Relaxed point defects in CdZn3O4 (I-42m)

Each is one defect in a periodic cell, named by the atoms that it adds and removes. Nearby atoms may have rearranged, and its site needn't be the most stable one. Unless it was free, the lattice is the bulk crystal's, which may come from another functional.

O in place of one Cd atom (Cd9O41Zn30, charge -4), loosely relaxed in r2SCAN:
80
Lattice="4.6986 0 9.2599 -9.3973 4.6986 0 -4.6986 -9.3973 0" pbc="T T T"
Zn -7.076 -7.06 0.02
Cd -4.601 -0.06 0.036
Zn -11.788 -2.535 0.222
O -8.107 1.282 1.148
O -10.666 -6.022 1.217
O -8.104 -3.426 1.233
O -3.511 -3.426 1.153
O -5.986 -1.278 1.209
O -6.062 -5.918 1.27
O -1.376 -1.265 1.261
O -10.64 -1.236 1.253
O -3.479 1.302 1.29
O -3.186 -7.717 2.121
Zn -9.407 2.422 2.126
Zn -11.819 -4.74 2.172
Zn -7.087 -0.005 2.248
Zn -2.41 -4.678 2.263
Zn -9.415 -2.386 2.311
Zn -4.763 -2.41 2.295
Zn -2.312 0.054 2.29
Zn -4.859 -6.914 2.449
Zn -7.121 -4.685 2.401
Zn -4.705 2.378 2.376
O -1.044 -3.6 3.245
O -8.326 -1.075 3.349
O -3.673 -1.103 3.29
O 1.037 -1.118 3.342
O -5.843 1.07 3.344
O -3.771 -5.476 3.414
O -10.307 -3.769 3.359
O -5.924 -3.511 3.447
O -8.275 -5.86 3.487
O -1.245 1.18 3.512
Cd -2.408 -7.077 4.286
Cd -2.285 -2.308 4.464
Zn -4.768 -0.076 4.528
Zn -0.012 0.048 4.532
Zn -0.113 -4.746 4.566
Cd -7.156 2.287 4.593
Zn -9.386 -4.756 4.727
Zn -4.76 -4.496 4.726
Cd -7.264 -2.358 4.778
Cd -2.375 2.453 4.999
O -1.301 -5.765 5.638
O -3.601 -8.301 5.744
O 1.005 -3.701 5.842
O -3.545 -3.43 5.832
O -5.865 -1.056 5.833
O -1.062 -1.077 5.799
O -3.686 0.888 5.785
O -5.863 3.513 5.839
O -5.655 -5.641 6.001
O -8.293 -3.766 5.985
Zn -2.379 -4.729 6.827
Zn -4.564 -7.03 6.905
Zn -0.062 -2.391 6.882
Zn -4.604 -2.174 6.898
Zn 2.299 -0.025 6.883
Zn -2.26 0.09 6.905
Zn -4.798 2.219 6.901
Zn -7.18 -0.113 6.985
Zn -7.01 -4.699 7.3
O -3.161 2.903 7.513
Zn -9.127 -3.115 7.703
O 1.215 -1.344 7.934
O -1.54 -8.187 8.026
O -3.415 -5.9 8.045
O -1.317 -3.455 7.972
O -5.699 -3.211 8.05
O -3.322 -1.147 8.019
O -6.074 1.2 7.997
O -1.064 1.211 8.002
O -8.155 -1.359 8.113
O -7.995 -4.166 8.945
Zn -2.33 2.36 9.132
Cd -0.065 -4.76 9.201
Zn -2.363 -2.36 9.219
Zn 2.361 -2.289 9.236
Cd -4.733 -0.01 9.222
Cd -4.729 -4.678 9.255

O in place of one Cd atom (Cd9O41Zn30, charge -1, atomic moments summing to 0.9 μB), loosely relaxed in r2SCAN:
80
Lattice="4.6986 0 9.2599 -9.3973 4.6986 0 -4.6986 -9.3973 0" pbc="T T T"
Zn -6.971 -7.096 -0.001
Cd -9.408 -4.7 0.013
Cd -4.706 -4.744 0.009
Zn -11.825 -2.407 0.029
O -1.454 -0.91 0.345
O -8.107 -3.418 1.239
O -3.373 -3.39 1.184
O -10.653 -1.257 1.201
O -5.924 -1.272 1.188
O -8.078 1.24 1.202
O -3.438 -8.094 1.297
O -10.679 -5.966 1.271
O -5.975 -5.966 1.275
O -3.453 1.33 1.268
O -1.076 -1.031 1.636
Zn -4.69 -7.081 2.307
Zn -11.813 -4.673 2.26
Zn -7.049 -4.7 2.319
Zn -2.328 -4.708 2.27
Zn -9.416 -2.355 2.282
Zn -4.673 -2.34 2.27
Zn -6.991 -0.023 2.277
Zn -9.194 2.268 2.389
Zn -4.717 2.396 2.353
Zn -2.421 0.261 2.502
O -5.729 -3.613 3.34
O -1.045 -3.615 3.336
O -8.3 -1.078 3.331
O -8.311 -5.756 3.422
O -3.598 -5.731 3.369
O -10.468 -3.622 3.369
O -3.612 -1.054 3.351
O -5.77 1.065 3.388
O 1.115 -1.082 3.454
O -1.093 1.211 3.539
Cd -2.362 -7.06 4.603
Zn -4.679 -4.689 4.626
Cd -7.051 -2.38 4.566
Cd -2.357 -2.372 4.565
Zn -9.411 -0.054 4.592
Zn -4.687 -0.003 4.646
Zn -9.426 -4.672 4.652
Zn 0.009 0.02 4.654
Cd -7.007 2.328 4.684
Cd -7.078 -6.926 4.81
O -1.074 -5.792 5.845
O 1.066 -3.669 5.832
O -5.76 -1.142 5.824
O -1.119 -1.089 5.824
O -3.616 -8.309 5.884
O -5.724 -5.679 5.942
O -8.298 -3.599 5.851
O -3.579 -3.612 5.866
O -3.643 1.068 5.893
O -5.772 3.625 5.887
Zn -0.071 -2.4 6.843
Zn -2.346 -4.746 6.94
Zn -4.682 -2.373 6.946
Zn -7.063 -0.1 6.866
Zn -2.331 0.019 6.941
Zn -4.669 -7.025 6.955
Zn -7.11 -4.649 7.047
Zn -9.404 -2.407 6.983
Zn 2.398 0.027 6.996
Zn -4.685 2.419 7.025
O 1.187 -1.301 7.879
O -5.964 1.177 7.907
O -1.304 -8.077 7.965
O -1.259 -3.464 8.008
O -5.953 -3.387 8.042
O -8.127 -1.276 8.006
O -3.398 -1.282 7.99
O -1.232 1.26 8.014
O -3.378 3.401 7.982
O -3.42 -5.955 8.058
Zn 2.205 -2.519 8.973
Zn -2.335 -2.363 9.233
Cd -4.679 -0.011 9.219
Cd 0.079 0.017 9.233
Zn -2.346 2.409 9.223

O in place of one Cd atom (Cd9O41Zn30, charge -3, atomic moments summing to 0.9 μB), relaxed in r2SCAN:
80
Lattice="4.6986 0 9.2599 -9.3973 4.6986 0 -4.6986 -9.3973 0" pbc="T T T"
Zn -7.07 -7.047 0.021
Cd -9.422 -4.677 0.035
Cd -4.648 -0.034 0.038
Zn -11.75 -2.517 0.089
O -10.692 -5.981 1.25
O -3.489 -3.471 1.19
O -5.978 -1.286 1.24
O -10.619 -1.242 1.2
O -8.102 1.273 1.201
O -6.036 -5.918 1.264
O -8.127 -3.408 1.266
O -1.363 -1.286 1.259
O -3.48 1.309 1.281
O -3.244 -7.77 1.738
Zn -11.832 -4.705 2.243
Zn -9.414 2.412 2.162
Zn -2.378 -4.735 2.265
Zn -4.716 -2.396 2.302
Zn -9.438 -2.35 2.324
Zn -7.079 -0.019 2.287
Zn -2.306 0.043 2.254
Zn -4.811 -6.959 2.4
Zn -7.083 -4.67 2.374
Zn -4.719 2.378 2.357
O -1.044 -3.632 3.269
O -3.647 -1.082 3.315
O -8.314 -5.798 3.442
O -3.677 -5.645 3.443
O -10.423 -3.683 3.389
O -5.84 -3.563 3.438
O -8.32 -1.089 3.383
O 1.029 -1.095 3.359
O -5.829 1.08 3.363
O -1.2 1.16 3.461
Cd -2.358 -7.064 4.529
Cd -2.293 -2.339 4.475
Zn -0.083 -4.739 4.599
Zn -4.733 -0.041 4.55
Zn -0.042 0.023 4.565
Cd -7.147 2.307 4.593
Zn -9.419 -4.715 4.69
Zn -4.708 -4.592 4.696
Cd -7.168 -2.366 4.738
Cd -7.076 -6.96 4.85
O -3.653 -8.324 5.795
O -1.195 -5.745 5.769
O -3.546 -3.499 5.83
O -5.812 -1.06 5.84
O -1.098 -1.086 5.821
O -3.673 0.977 5.815
O -5.873 3.565 5.834
O -8.276 -3.752 5.929
O 1.018 -3.661 5.858
O -5.701 -5.696 5.956
Zn -4.627 -7.048 6.947
Zn -2.366 -4.729 6.889
Zn -0.072 -2.381 6.912
Zn -4.593 -2.231 6.894
Zn -7.146 -0.086 6.946
Zn 2.281 -0.035 6.932
Zn -2.299 0.069 6.918
Zn -4.817 2.281 6.901
Zn -6.996 -4.723 7.193
Zn -9.167 -3.033 7.562
O -3.255 3.027 7.65
O -1.541 -8.141 7.993
O -1.312 -3.449 8.016
O -5.746 -3.289 8.003
O 1.198 -1.335 7.981
O -3.351 -1.184 8.022
O -6.069 1.218 7.988
O -1.158 1.231 8.029
O -3.455 -5.909 8.05
O -8.124 -1.364 8.056
O -8.089 -4.209 8.832
Cd -0.027 -4.773 9.189
Cd -4.712 0.034 9.215
Zn -2.366 2.387 9.199
Zn -2.366 -2.354 9.252
Zn 2.351 -2.315 9.256

O in place of one Cd atom (Cd9O41Zn30, charge +1, atomic moments summing to 0.9 μB), loosely relaxed in r2SCAN:
80
Lattice="4.6986 0 9.2599 -9.3973 4.6986 0 -4.6986 -9.3973 0" pbc="T T T"
Zn -7.007 -7.046 0.007
Cd -9.392 -4.694 0.032
Cd -4.667 -4.673 0.037
Zn -11.817 -2.372 0.019
Zn -7.044 -2.357 0.004
Cd -9.42 -0.036 0.005
Zn -7.024 2.288 0.098
O -0.747 -1.419 0.723
O -3.341 -3.34 1.227
O -5.931 -1.287 1.232
O -3.482 1.303 1.212
O -3.423 -8.066 1.306
O -10.703 -5.948 1.263
O -5.979 -5.934 1.253
O -8.138 -3.404 1.261
O -10.711 -1.273 1.251
O -8.078 1.151 1.26
Zn -4.711 -7.039 2.283
Zn -11.809 -4.664 2.291
Zn -7.054 -4.673 2.318
Zn -2.359 -4.69 2.322
Zn -9.441 -2.353 2.319
Zn -4.673 -2.346 2.315
Zn -9.243 2.291 2.328
Zn -4.733 2.39 2.329
Zn -7.002 -0.081 2.359
Zn -2.517 0.245 2.475
O -1.064 -3.566 3.331
O -8.32 -5.769 3.395
O -3.654 -5.746 3.398
O -10.507 -3.627 3.393
O -5.762 -3.605 3.388
O -8.336 -1.104 3.396
O -3.573 -1.071 3.382
O 1.057 -1.071 3.399
O -5.756 1.065 3.398
O -1.095 1.104 3.41
Cd -2.374 -7.043 4.627
Zn -9.432 -4.698 4.624
Zn -0.025 -4.702 4.603
Cd -7.09 -2.399 4.634
Cd -7.058 2.338 4.619
Cd -7.044 -6.988 4.681
Zn -4.733 -4.695 4.668
Cd -2.342 -2.376 4.656
Zn -4.701 -0.018 4.656
Zn -0.012 0 4.655
O 1.058 -3.627 5.847
O -5.777 -1.133 5.847
O -3.651 -8.301 5.885
O -1.086 -5.774 5.858
O -8.37 -3.641 5.907
O -3.621 -3.636 5.89
O -1.104 -1.071 5.889
O -3.63 1.107 5.885
O -5.802 3.61 5.868
O -5.853 -5.72 5.98
Zn -0.02 -2.367 6.927
Zn -7.094 -0.076 6.882
Zn -4.819 2.287 6.899
Zn -0.047 -7.06 6.997
Zn -4.693 -7.02 6.96
Zn -2.335 -4.709 6.959
Zn -7.117 -4.615 7.015
Zn -4.707 -2.378 6.963
Zn -2.377 -0.002 6.957
Zn 2.365 0.02 6.961
O -1.354 -8.075 7.974
O -3.433 -5.958 8.042
O -1.258 -3.44 8.034
O -8.154 -1.273 8.02
O -3.436 -1.287 8.018
O 1.248 -1.261 7.987
O -6.001 1.159 7.958
O -1.328 1.324 8.006
O -5.99 -3.432 8.064
O -3.689 3.37 8.262
Zn 2.338 -2.389 9.104
Cd -0.03 0.009 9.214
O -4.646 4.143 9.19

O in place of one Zn atom (Cd10O41Zn29, charge -2), loosely relaxed in r2SCAN:
80
Lattice="4.6986 0 9.2599 -9.3973 4.6986 0 -4.6986 -9.3973 0" pbc="T T T"
Cd -4.678 -9.195 0.214
Cd -4.687 -4.9 0.195
O -6.276 -5.849 1.148
O -12.493 -3.52 1.147
O -3.574 1.192 1.099
O -10.597 -5.993 1.219
O -8.22 -3.352 1.231
O -3.434 -3.401 1.19
O -6.022 -1.274 1.193
O -1.243 -1.292 1.207
O -10.613 -1.153 1.204
O -8.078 1.322 1.234
Zn -2.493 -0.082 2.149
Zn -11.629 -4.701 2.341
Zn -7.156 -4.654 2.321
Zn -2.297 -4.607 2.306
Zn -4.775 -2.399 2.251
Zn -9.435 -2.273 2.323
Zn -7.035 0.018 2.297
Zn -4.666 2.318 2.281
Zn -9.329 2.425 2.316
O -5.889 -8.035 2.803
O -3.725 -1.148 3.317
O -8.405 -5.768 3.4
O -10.434 -3.56 3.438
O -5.87 -3.586 3.386
O -1 -3.523 3.384
O -8.314 -1.025 3.389
O -5.754 1.065 3.368
O -8.183 3.595 3.426
O -3.493 -5.518 3.456
O -1.425 0.307 3.953
Cd -6.942 -6.982 4.479
Cd -2.476 -7.011 4.502
Zn -0.039 -4.683 4.635
Zn -4.694 -4.622 4.605
Cd -2.31 -2.243 4.575
Zn -4.622 0.027 4.598
Zn -9.394 -4.658 4.669
Cd -7.059 -2.287 4.655
Cd -6.961 2.284 4.686
Zn 0.201 -0.208 4.828
O -1.097 -5.8 5.839
O -5.802 -5.723 5.835
O -3.561 -3.544 5.848
O -5.737 -1.025 5.848
O -3.594 1.17 5.816
O -3.565 -8.313 5.913
O 1.106 -3.655 5.88
O -8.312 -3.574 5.893
O -5.769 3.642 5.892
O -1.021 -1.207 6.043
Zn -2.347 0.029 6.834
Zn -4.729 -7.022 6.876
Zn -2.337 -4.694 6.914
Zn -4.642 -2.301 6.895
Zn -0.02 -7.01 6.953
Zn -7.057 -4.665 6.972
Zn -7.011 -0.005 6.963
Zn 2.408 0.017 7.004
Zn -4.629 2.412 6.953
Zn 0.035 -2.496 7.062
O -3.482 -5.954 7.926
O -5.9 -3.382 7.933
O -1.327 1.324 7.937
O -8.101 -1.257 8.013
O 1.305 -1.29 8.005
O -3.38 -1.234 7.982
O -5.915 1.284 7.978
O -1.252 -8.102 8.054
O -1.238 -3.544 8.102
O -3.467 3.525 8.068
Cd -0.122 -0.059 9.101
Zn -2.438 -7.046 9.23
Cd -4.696 -4.681 9.223
Zn -2.37 -2.407 9.22
Zn 2.391 -2.371 9.23
Zn -6.954 -2.31 9.235
Cd -4.61 0.053 9.228
Zn -2.342 2.426 9.231

O in place of one Zn atom (Cd10O41Zn29, charge -1, atomic moments summing to 0.9 μB), loosely relaxed in r2SCAN:
80
Lattice="4.6986 0 9.2599 -9.3973 4.6986 0 -4.6986 -9.3973 0" pbc="T T T"
Zn -7.096 -7.074 0.028
Cd -4.719 -4.808 0.136
Cd -4.691 -9.246 0.152
O -12.495 -3.588 1.123
O -10.569 -6.039 1.231
O -6.232 -5.836 1.172
O -8.194 -3.358 1.233
O -3.449 -3.369 1.198
O -5.985 -1.276 1.234
O -1.26 -1.309 1.199
O -10.632 -1.177 1.214
O -3.461 1.165 1.234
O -8.064 1.296 1.227
Zn -2.514 -0.224 2.209
Zn -11.603 -4.739 2.328
Zn -7.136 -4.638 2.335
Zn -2.306 -4.598 2.271
Zn -4.768 -2.406 2.315
Zn -9.432 -2.293 2.317
Zn -7.047 -0.006 2.315
Zn -4.661 2.287 2.323
Zn -9.324 2.394 2.274
O -5.22 -7.834 2.429
O -8.357 -5.794 3.412
O -10.426 -3.597 3.43
O -5.869 -3.589 3.432
O -0.981 -3.538 3.358
O -3.678 -1.179 3.438
O -8.322 -1.052 3.401
O 1.151 -1.072 3.386
O -1.242 0.821 3.431
O -5.764 1.044 3.398
O -3.432 -5.435 3.537
Cd -2.443 -7.009 4.487
Cd -7.019 -6.975 4.614
Zn -0.044 -4.698 4.634
Cd -2.356 -2.463 4.635
Cd -7.021 2.303 4.646
Zn -9.393 -4.687 4.671
Zn -4.719 -4.638 4.657
Cd -7.089 -2.306 4.693
Zn 0.103 -0.118 4.697
Zn -4.686 -0.01 4.653
O -3.612 -8.31 5.841
O -3.592 1.119 5.831
O -1.097 -5.805 5.857
O -5.805 -5.744 5.88
O -8.331 -3.609 5.917
O 1.063 -3.618 5.87
O -1.096 -1.112 5.852
O -5.783 -1.041 5.904
O -5.789 3.612 5.875
O -3.625 -3.592 5.962
Zn -4.698 -7.033 6.9
Zn -2.346 0.011 6.895
Zn 2.367 0.019 6.943
Zn -0.038 -7.032 6.963
Zn -7.061 -4.665 7.011
Zn -2.345 -4.74 6.957
Zn -0.03 -2.391 6.963
Zn -4.682 -2.299 6.965
Zn -7.077 0.017 6.965
Zn -4.668 2.383 6.953
O -1.292 -8.13 8.041
O -3.466 -5.998 7.995
O -1.253 -3.475 8.044
O -5.933 -3.391 7.994
O -8.142 -1.254 8.026
O 1.245 -1.254 7.974
O -3.39 -1.228 8.014
O -5.956 1.284 7.984
O -1.288 1.293 7.96
O -3.468 3.47 8.052
Cd -4.691 -4.686 9.241
Zn -2.349 -2.378 9.241
Zn 2.338 -2.343 9.194
Cd -0.074 -0.016 9.197
Cd -4.65 0.059 9.237
Zn -2.326 2.405 9.228
Zn -7.007 -2.298 9.254

O in place of one Zn atom (Cd10O41Zn29, charge +1, atomic moments summing to 0.9 μB), loosely relaxed in r2SCAN:
80
Lattice="4.6986 0 9.2599 -9.3973 4.6986 0 -4.6986 -9.3973 0" pbc="T T T"
Zn -7.035 -2.355 0.013
Zn -2.319 -2.443 0.044
Cd -9.409 -0.045 0.002
Cd -4.714 -0.021 0.015
Cd -0.007 0.012 0.032
Zn -7.099 2.389 0.074
O -10.647 -5.938 1.237
O -5.978 -5.941 1.202
O -12.808 -3.394 1.195
O -8.134 -3.415 1.248
O -1.282 -1.295 1.222
O -8.149 1.227 1.243
O -3.454 1.279 1.214
O -3.422 -3.48 1.285
O -10.676 -1.28 1.259
O -5.958 -1.294 1.262
Zn -4.687 -7.03 2.268
Zn -11.754 -4.665 2.285
Zn -7.037 -4.687 2.313
Zn -9.422 -2.371 2.342
Zn -4.668 -2.353 2.335
Zn -0.028 -2.378 2.302
Zn -7.048 -0.022 2.326
Zn -2.353 -0.002 2.268
Zn -4.692 2.364 2.318
Zn -2.346 -4.741 2.375
O -1.144 1.154 3.201
O -8.263 3.555 3.204
O -8.304 -5.772 3.383
O -3.624 -5.829 3.438
O -10.52 -3.624 3.426
O -5.763 -3.623 3.389
O -1.091 -3.612 3.43
O -8.328 -1.102 3.39
O -3.581 -1.074 3.401
O -5.783 1.086 3.373
Cd -6.982 -7.066 4.583
Zn -0.031 -4.764 4.631
Zn -9.392 -4.719 4.62
Zn -4.668 -4.665 4.637
Cd -7.047 -2.366 4.629
Cd -2.247 -2.24 4.646
Zn -4.697 0.019 4.604
Cd -7.107 2.373 4.575
Cd -2.47 -7.181 4.68
O -0.017 0.007 5.247
O -1.152 -5.858 5.836
O 1.071 -3.649 5.835
O -3.548 -3.549 5.829
O -5.759 -1.076 5.844
O -3.607 1.111 5.843
O -5.8 3.591 5.85
O -5.784 -5.741 5.868
O -8.338 -3.626 5.866
O -0.871 -0.863 6.062
O 0.858 0.865 6.084
Zn -0.015 -7.062 6.932
Zn -2.343 -4.695 6.903
Zn -4.682 -2.337 6.913
Zn -7.027 -0.012 6.907
Zn -4.692 2.357 6.939
Zn -7.073 -4.673 6.952
Zn 0.125 -2.454 7.024
Zn -2.443 0.143 7.048
Zn -4.834 -6.942 7.056
Zn 2.431 -0.149 7.064
O -1.308 -8.142 7.997
O -3.429 -5.967 7.977
O -5.948 -3.409 7.989
O -1.271 -3.417 7.982
O -8.139 -1.264 7.973
O -3.388 -1.27 7.99
O -5.954 1.245 7.997
O -3.441 3.441 8.027
O 1.284 -1.33 8.098
O -1.302 1.308 8.103
Cd 0.017 -4.698 9.249
Zn -7.035 -2.322 9.221
Zn -2.362 -7.041 9.254
Cd -4.686 -4.671 9.251

Cd in place of one O atom (Cd11O39Zn30, charge +2), relaxed in r2SCAN:
80
Lattice="4.6986 0 9.2599 -9.3973 4.6986 0 -4.6986 -9.3973 0" pbc="T T T"
Zn -2.322 -2.289 0.017
Cd -13.903 -4.526 0.191
O -10.542 -6.108 1.18
O -6.122 -5.86 1.166
O -8.204 -3.397 1.198
O -3.442 -3.392 1.225
O -10.762 -1.34 1.171
O -5.992 -1.272 1.236
O -1.192 -1.232 1.23
O -3.364 1.211 1.21
O -8.112 1.271 1.245
Cd -2.959 -7.602 1.754
Zn -7.162 -4.61 2.311
Zn -2.391 -4.631 2.277
Zn -9.369 -2.321 2.31
Zn -4.724 -2.333 2.307
Zn -2.348 -0.065 2.31
Zn -7.029 0.01 2.317
Zn -4.588 2.235 2.313
Zn -9.403 2.318 2.3
Zn -11.503 -5.22 2.529
Zn -5.307 -6.821 2.557
O -3.648 -5.911 3.269
O -1.08 -3.68 3.334
O -10.601 -3.612 3.307
O -8.363 -5.766 3.384
O -5.781 -3.658 3.353
O -8.318 -1.087 3.371
O -3.636 -1.097 3.393
O -5.764 1.077 3.4
O 1.068 -1.16 3.458
O -1.198 1.058 3.504
Zn -9.427 -4.676 4.631
Zn -4.707 -4.714 4.6
Cd -7.026 -2.351 4.614
Cd -2.286 -2.346 4.571
Zn -9.402 -0.019 4.613
Zn -4.699 -0.026 4.643
Zn 0.004 -0.009 4.665
Cd -7.019 2.269 4.733
Cd -2.381 -7.044 4.766
Cd -2.522 2.342 4.764
O -5.778 -5.817 5.814
O -3.547 -3.677 5.761
O -8.32 -3.617 5.833
O -3.61 -8.364 5.908
O -1.06 -5.794 5.867
O 1.018 -3.623 5.873
O -5.788 -1.1 5.892
O -1.104 -1.085 5.872
O -5.779 3.635 5.867
O -3.718 1.048 5.966
Zn -4.567 -2.376 6.798
Zn -4.729 -7.085 6.929
Zn -7.074 -4.747 6.884
Zn -2.326 -4.703 6.937
Zn -9.411 -2.391 6.935
Zn -2.375 -0.035 6.943
Zn -7.038 0.081 6.883
Zn -0.023 -2.332 6.957
Zn 2.386 -0.011 7.008
Zn -4.731 2.403 7.019
O -5.853 -3.509 7.845
O -3.428 -6.002 7.944
O -8.168 -1.2 7.929
O -1.289 -3.43 8.009
O -3.467 -1.3 8.014
O 1.266 -1.28 8.017
O -1.301 1.246 7.989
O -5.989 1.267 8.049
O -1.196 -8.174 8.067
O -3.453 3.487 8.056
Zn -6.732 -2.11 8.71
Zn -2.372 -7.084 9.182
Cd -4.671 -4.744 9.207
Zn -2.351 -2.352 9.244
Cd -4.656 0.035 9.241
Cd -0.02 -0.008 9.239
Zn -2.368 2.331 9.212
Cd -0.005 -4.673 9.25

Cd in place of one O atom (Cd11O39Zn30, charge +4), loosely relaxed in r2SCAN:
80
Lattice="4.6986 0 9.2599 -9.3973 4.6986 0 -4.6986 -9.3973 0" pbc="T T T"
Zn -2.373 -2.338 0.025
Cd -9.367 0.012 0.012
O -10.506 -6.121 1.127
O -6.139 -5.82 1.13
O -8.221 -3.378 1.188
O -10.843 -1.417 1.216
O -3.335 1.211 1.192
O -8.121 1.266 1.248
O -3.452 -3.404 1.262
O -5.991 -1.27 1.25
O -1.225 -1.272 1.26
Cd -2.928 -7.636 2.01
Zn -7.193 -4.575 2.309
Zn -2.384 -4.619 2.307
Zn -9.351 -2.314 2.325
Zn -4.728 -2.322 2.326
Zn -2.352 -0.056 2.32
Zn -7.023 0.014 2.319
Zn -4.563 2.203 2.3
Zn -9.383 2.316 2.319
Zn -5.35 -6.671 2.571
Zn -11.318 -5.331 2.59
O -3.641 -5.929 3.289
O -1.074 -3.66 3.345
O -10.61 -3.621 3.32
O -8.365 -5.774 3.374
O -5.783 -3.672 3.351
O -8.321 -1.075 3.372
O -3.64 -1.066 3.398
O 1.108 -1.058 3.361
O -5.78 1.113 3.401
O -1.074 1.087 3.381
Zn -4.731 -4.695 4.631
Cd -7.019 -2.342 4.604
Cd -2.318 -2.346 4.578
Zn -9.377 0.012 4.613
Zn -4.734 -0.018 4.643
Zn 0.008 -0.008 4.646
Zn -9.37 -4.708 4.674
Cd -7.035 2.3 4.741
Cd -2.489 2.288 4.706
Cd -2.347 -7.017 4.876
O -5.795 -5.842 5.79
O -3.576 -3.667 5.78
O -8.307 -3.603 5.849
O -1.099 -1.071 5.835
O -3.621 -8.368 5.894
O -1.026 -5.739 5.882
O 1.029 -3.597 5.884
O -5.805 -1.091 5.898
O -3.695 1.044 5.938
O -5.762 3.635 5.897
Zn -4.601 -2.369 6.816
Zn -4.745 -7.091 6.924
Zn -7.052 -4.758 6.861
Zn -2.323 -4.675 6.938
Zn -9.374 -2.338 6.917
Zn -0.033 -2.308 6.949
Zn -2.373 -0.049 6.941
Zn -7.044 0.084 6.892
Zn 2.347 -0.021 6.983
Zn -4.724 2.339 7
O -3.423 -6.007 7.896
O -5.895 -3.517 7.881
O -1.21 -8.125 8.018
O -1.307 -3.387 7.995
O -3.488 -1.293 8.015
O 1.275 -1.284 8.025
O -8.168 -1.196 7.983
O -1.285 1.216 7.979
O -3.403 3.441 8.04
O -5.984 1.257 8.075
Zn -6.738 -2.107 8.74
Zn -2.393 -7.057 9.164
Cd -4.624 -4.739 9.17
Cd -0.023 -4.609 9.23
Zn -2.355 -2.322 9.249
Zn -2.339 2.266 9.215
Cd -4.768 4.61 9.18
Cd -0.015 -0.022 9.252

Cd in place of one O atom (Cd11O39Zn30, charge +3, atomic moments summing to 0.7 μB), relaxed in r2SCAN:
80
Lattice="4.6986 0 9.2599 -9.3973 4.6986 0 -4.6986 -9.3973 0" pbc="T T T"
Zn -2.327 -2.299 0.018
Cd -13.996 -4.614 0.095
O -6.125 -5.84 1.143
O -10.532 -6.117 1.151
O -8.213 -3.393 1.192
O -3.433 -3.388 1.24
O -10.797 -1.376 1.195
O -5.99 -1.271 1.243
O -1.194 -1.237 1.244
O -3.347 1.214 1.201
O -8.123 1.265 1.249
Cd -2.953 -7.634 1.855
Zn -7.175 -4.595 2.307
Zn -2.39 -4.631 2.288
Zn -9.364 -2.327 2.317
Zn -4.721 -2.326 2.314
Zn -2.349 -0.059 2.317
Zn -7.026 0.012 2.319
Zn -4.576 2.221 2.305
Zn -9.402 2.31 2.314
Zn -5.338 -6.738 2.57
Zn -11.423 -5.297 2.565
O -3.642 -5.934 3.267
O -5.776 -3.668 3.346
O -1.086 -3.675 3.342
O -10.626 -3.623 3.298
O -8.366 -5.767 3.377
O -8.323 -1.086 3.367
O -3.634 -1.082 3.396
O 1.081 -1.128 3.424
O -5.772 1.096 3.4
O -1.14 1.077 3.451
Zn -9.406 -4.687 4.646
Zn -4.714 -4.71 4.609
Cd -7.019 -2.349 4.601
Cd -2.305 -2.348 4.58
Zn -9.393 -0.009 4.609
Zn -4.709 -0.02 4.643
Zn 0.009 -0.008 4.659
Cd -7.025 2.273 4.748
Cd -2.511 2.319 4.739
Cd -2.369 -7.036 4.811
O -5.787 -5.824 5.805
O -3.568 -3.673 5.773
O -8.315 -3.608 5.832
O -3.61 -8.371 5.909
O -1.052 -5.768 5.869
O 1.017 -3.618 5.88
O -5.796 -1.095 5.887
O -1.101 -1.079 5.856
O -5.769 3.636 5.877
O -3.705 1.049 5.956
Zn -4.594 -2.374 6.812
Zn -4.736 -7.09 6.927
Zn -7.071 -4.749 6.875
Zn -2.326 -4.687 6.939
Zn -9.393 -2.359 6.914
Zn -2.375 -0.045 6.944
Zn -7.037 0.083 6.884
Zn -0.026 -2.318 6.954
Zn 2.382 -0.014 7.003
Zn -4.718 2.385 7.011
O -3.426 -6.005 7.921
O -5.883 -3.509 7.869
O -1.187 -8.15 8.047
O -1.297 -3.408 8.002
O -3.479 -1.3 8.015
O 1.277 -1.28 8.019
O -8.167 -1.197 7.952
O -1.296 1.232 7.985
O -5.98 1.267 8.054
O -3.433 3.476 8.059
Zn -6.744 -2.109 8.737
Zn -2.378 -7.071 9.169
Cd -4.652 -4.744 9.187
Cd -0.006 -4.632 9.241
Zn -2.352 -2.339 9.247
Cd -0.015 -0.014 9.244
Zn -2.366 2.293 9.213
Cd -4.667 0.02 9.257
